Relaxed crystal structures

ZrAuIn (P-62m), relaxed in r2SCAN+rVV10:
{"group": "P-62m", "cell": {"a": 7.802, "c": 3.435}, "sites": [["Zr", "3f", 0.6175, 0, 0], ["In", "3g", 0.2807, 0, 0.5], ["Au", "2d", "1/3", "2/3", 0.5], ["Au", "1a", 0, 0, 0]]}

LaInO (P4/nmm), relaxed in r2SCAN+rVV10:
{"group": "P4/nmm", "origin": 2, "cell": {"a": 4.206, "c": 8.289}, "sites": [["La", "2c", 0.25, 0.25, 0.1379], ["In", "2b", 0.75, 0.25, 0.5], ["O", "2a", 0.75, 0.25, 0]]}

BiInTe (Pnma), relaxed in r2SCAN+rVV10:
{"group": "Pnma", "cell": {"a": 7.953, "b": 4.37, "c": 12.085}, "sites": [["In", "4c", 0.1561, 0.25, 0.0807], ["Bi", "4c", 0.0168, 0.25, 0.4124], ["Te", "4c", 0.0502, 0.25, 0.8471]]}

ZrAuIn (P-62m), relaxed in r2SCAN+rVV10:
{"group": "P-62m", "cell": {"a": 7.174, "c": 4.121}, "sites": [["Zr", "3f", 0.5894, 0, 0], ["In", "3g", 0.2584, 0, 0.5], ["Au", "2d", "1/3", "2/3", 0.5], ["Au", "1a", 0, 0, 0]]}
